Relaxed structures from a DFT study of Fe on Al's site at the 1/2⟨110⟩ edge dislocation in Al (Fm-3m)

They can include metastable forms and reference structures, such as a clean host or a free molecule. Learned potentials proposed many of the starting structures, and made any amorphous part.

The defect in the perfect supercell (Al287Fe, net moment 0.6 μB), relaxed in PBEsol with the first 48 atoms held:
288
Lattice="22.7141 0 0 11.357 20.8642 0 0 0 9.8355" pbc="T T T"
Al 5.679 6.955 0
Al 8.518 6.955 0
Al 11.357 6.955 0
Al 14.196 6.955 0
Al 9.937 2.318 0.82
Al 18.455 9.273 0.82
Al 21.294 9.273 0.82
Al 24.134 9.273 0.82
Al 21.294 16.228 0.82
Al 8.518 4.637 1.639
Al 11.357 4.637 1.639
Al 19.875 11.591 1.639
Al 22.714 11.591 1.639
Al 9.937 0 2.459
Al 7.098 6.955 2.459
Al 9.937 6.955 2.459
Al 12.777 6.955 2.459
Al 21.294 13.91 2.459
Al 17.036 9.273 3.279
Al 19.875 9.273 3.279
Al 22.714 9.273 3.279
Al 25.553 9.273 3.279
Al 9.937 4.637 4.098
Al 21.294 11.591 4.098
Al 5.679 6.955 4.918
Al 8.518 6.955 4.918
Al 11.357 6.955 4.918
Al 14.196 6.955 4.918
Al 9.937 2.318 5.737
Al 18.455 9.273 5.737
Al 21.294 9.273 5.737
Al 24.134 9.273 5.737
Al 21.294 16.228 5.737
Al 8.518 4.637 6.557
Al 11.357 4.637 6.557
Al 19.875 11.591 6.557
Al 22.714 11.591 6.557
Al 9.937 0 7.377
Al 7.098 6.955 7.377
Al 9.937 6.955 7.377
Al 12.777 6.955 7.377
Al 21.294 13.91 7.377
Al 17.036 9.273 8.196
Al 19.875 9.273 8.196
Al 22.714 9.273 8.196
Al 25.553 9.273 8.196
Al 9.937 4.637 9.016
Al 21.294 11.591 9.016
Al 11.361 0 0.003
Al 14.206 -0.001 0.007
Al 17.04 6.949 0.003
Al 19.88 6.95 0.003
Al 22.713 6.952 0.002
Al 25.551 6.95 0
Al 17.025 20.861 0
Al 1.408 2.3 0.819
Al 4.252 2.309 0.819
Al 7.095 2.316 0.82
Al 12.779 2.317 0.821
Al 15.624 2.309 0.825
Al 18.469 2.302 0.821
Al 21.297 2.27 0.818
Al 7.098 9.275 0.82
Al 9.936 9.278 0.817
Al 12.772 9.275 0.82
Al 15.614 9.274 0.82
Al 26.973 9.274 0.819
Al 12.791 16.219 0.825
Al 15.61 16.233 0.819
Al 18.45 16.232 0.815
Al 24.139 16.233 0.821
Al 26.976 16.231 0.823
Al 29.796 16.218 0.829
Al 9.937 16.323 0.757
Al 2.831 4.625 1.639
Al 5.674 4.631 1.638
Al 14.201 4.632 1.639
Al 17.045 4.625 1.642
Al 19.884 4.624 1.643
Al 22.709 4.626 1.643
Al 8.519 11.6 1.632
Al 11.352 11.601 1.632
Al 14.19 11.596 1.637
Al 17.031 11.593 1.638
Al 25.557 11.594 1.638
Al 28.396 11.595 1.638
Al 11.303 18.549 1.553
Al 14.151 18.535 1.624
Al 17.02 18.547 1.638
Al 19.867 18.546 1.637
Al 22.72 18.546 1.641
Al 25.567 18.549 1.645
Al 28.435 18.54 1.631
Al 31.292 18.551 1.558
Al 9.935 13.928 2.443
Al 12.738 20.844 2.442
Al 29.851 20.848 2.447
Al 15.59 20.85 2.447
Al 7.092 0 2.46
Al 12.782 0.002 2.464
Al 21.297 0.001 2.503
Al 18.46 6.948 2.463
Al 24.131 6.949 2.461
Al 4.257 6.953 2.46
Al 15.618 6.952 2.46
Al 21.296 6.951 2.464
Al 12.77 13.913 2.458
Al 15.609 13.911 2.455
Al 18.452 13.913 2.456
Al 24.135 13.914 2.458
Al 26.976 13.912 2.46
Al 29.815 13.913 2.461
Al 26.997 20.855 2.455
Al 11.348 16.249 3.235
Al 31.237 16.25 3.239
Al 2.831 2.308 3.276
Al 5.672 2.312 3.279
Al 8.516 2.315 3.28
Al 11.357 2.316 3.279
Al 14.2 2.311 3.282
Al 17.045 2.308 3.28
Al 19.88 2.309 3.288
Al 22.713 2.31 3.285
Al 5.68 9.275 3.276
Al 8.518 9.278 3.275
Al 11.353 9.278 3.276
Al 14.193 9.274 3.277
Al 14.19 16.232 3.283
Al 17.027 16.231 3.275
Al 19.873 16.228 3.276
Al 22.714 16.227 3.279
Al 25.558 16.231 3.281
Al 28.398 16.231 3.292
Al 4.253 4.633 4.098
Al 7.093 4.631 4.098
Al 12.781 4.633 4.097
Al 15.623 4.632 4.099
Al 18.463 4.632 4.101
Al 21.297 4.623 4.105
Al 24.13 4.633 4.099
Al 7.102 11.595 4.097
Al 9.935 11.605 4.091
Al 12.769 11.595 4.096
Al 15.608 11.595 4.098
Al 18.45 11.595 4.099
Al 24.138 11.597 4.098
Al 26.978 11.595 4.098
Al 12.757 18.546 4.093
Al 15.605 18.544 4.094
Al 18.451 18.546 4.096
Al 21.294 18.546 4.098
Al 24.137 18.547 4.101
Al 26.983 18.548 4.102
Al 29.831 18.547 4.103
Al 32.651 18.546 4.098
Al 8.518 0.001 4.918
Al 11.358 0 4.92
Al 17.039 6.953 4.92
Al 19.879 6.95 4.921
Al 22.714 6.95 4.921
Al 25.552 6.952 4.921
Al 8.518 13.918 4.911
Al 11.351 13.919 4.909
Al 14.186 13.92 4.916
Al 17.032 13.917 4.914
Al 19.874 13.912 4.918
Al 22.715 13.913 4.916
Al 25.559 13.916 4.918
Al 28.401 13.92 4.921
Al 14.19 20.861 4.905
Al 17.03 20.861 4.915
Al 25.561 20.861 4.921
Al 28.398 20.86 4.914
Al 11.351 20.843 4.957
Al 31.241 20.843 4.962
Al 1.416 2.315 5.735
Al 4.255 2.316 5.736
Al 7.096 2.314 5.738
Al 12.78 2.315 5.741
Al 15.622 2.317 5.741
Al 18.461 2.315 5.739
Al 7.101 9.279 5.735
Al 9.936 9.277 5.733
Al 12.772 9.28 5.734
Al 15.613 9.276 5.736
Al 26.975 9.275 5.737
Al 9.935 16.227 5.693
Al 12.738 16.245 5.75
Al 15.592 16.238 5.742
Al 18.449 16.226 5.733
Al 24.139 16.228 5.736
Al 26.998 16.242 5.75
Al 21.297 2.3 5.753
Al 29.85 16.248 5.755
Al 2.835 4.633 6.558
Al 5.675 4.634 6.558
Al 14.201 4.635 6.558
Al 17.042 4.632 6.559
Al 19.88 4.626 6.564
Al 22.713 4.628 6.564
Al 8.523 11.602 6.554
Al 11.348 11.604 6.554
Al 14.186 11.603 6.555
Al 17.03 11.596 6.557
Al 25.558 11.597 6.558
Al 28.4 11.603 6.557
Al 11.297 18.541 6.639
Al 17.021 18.543 6.551
Al 19.868 18.546 6.556
Al 22.721 18.547 6.559
Al 25.568 18.546 6.559
Al 31.286 18.543 6.644
Al 14.153 18.552 6.565
Al 28.438 18.556 6.572
Al 1.435 0.01 7.367
Al 18.441 0.009 7.372
Al 4.258 6.954 7.377
Al 15.617 6.954 7.377
Al 18.459 6.953 7.377
Al 21.296 6.95 7.379
Al 24.133 6.953 7.376
Al 12.762 13.926 7.376
Al 15.607 13.919 7.372
Al 18.452 13.911 7.375
Al 24.136 13.913 7.376
Al 26.98 13.919 7.377
Al 29.823 13.928 7.378
Al 9.934 13.958 7.378
Al 32.651 20.77 7.44
Al 15.612 20.861 7.373
Al 18.449 20.859 7.375
Al 24.138 20.86 7.381
Al 26.979 20.86 7.378
Al 2.837 2.316 8.199
Al 5.673 2.312 8.199
Al 8.515 2.316 8.197
Al 11.358 2.316 8.198
Al 14.203 2.315 8.203
Al 17.037 2.316 8.201
Al 19.885 2.273 8.201
Al 22.707 2.273 8.202
Al 5.681 9.278 8.196
Al 8.519 9.277 8.194
Al 11.351 9.278 8.193
Al 14.191 9.279 8.193
Al 14.156 16.245 8.202
Al 17.025 16.229 8.19
Al 19.87 16.228 8.193
Al 22.718 16.231 8.198
Al 25.563 16.231 8.196
Al 28.432 16.249 8.204
Al 11.299 16.312 8.22
Al 31.288 16.318 8.221
Al 4.255 4.633 9.019
Al 7.096 4.635 9.016
Al 12.778 4.635 9.017
Al 15.619 4.635 9.021
Al 18.465 4.626 9.017
Al 21.296 4.608 9.021
Al 24.126 4.626 9.014
Al 7.106 11.602 9.018
Al 9.935 11.62 9.011
Al 12.767 11.602 9.015
Al 15.612 11.593 9.011
Al 18.453 11.592 9.015
Al 24.135 11.592 9.015
Al 26.976 11.595 9.013
Al 12.664 18.546 9.018
Al 15.592 18.546 9.013
Al 18.442 18.546 9.012
Al 21.294 18.546 9.016
Al 24.146 18.546 9.02
Al 26.996 18.546 9.019
Al 29.924 18.547 9.014
Fe 32.651 18.546 9.016
Al 14.195 13.912 9.831
Al 17.028 13.913 9.829
Al 19.873 13.912 9.834
Al 22.716 13.912 9.834
Al 25.558 13.916 9.833
Al 28.394 13.912 9.833
Al 8.524 13.955 9.83
Al 11.347 13.954 9.831
Al 14.156 20.843 9.828
Al 28.433 20.847 9.83
Al 31.29 20.779 9.811
Al 34.015 20.774 9.811
Al 19.87 20.861 9.834
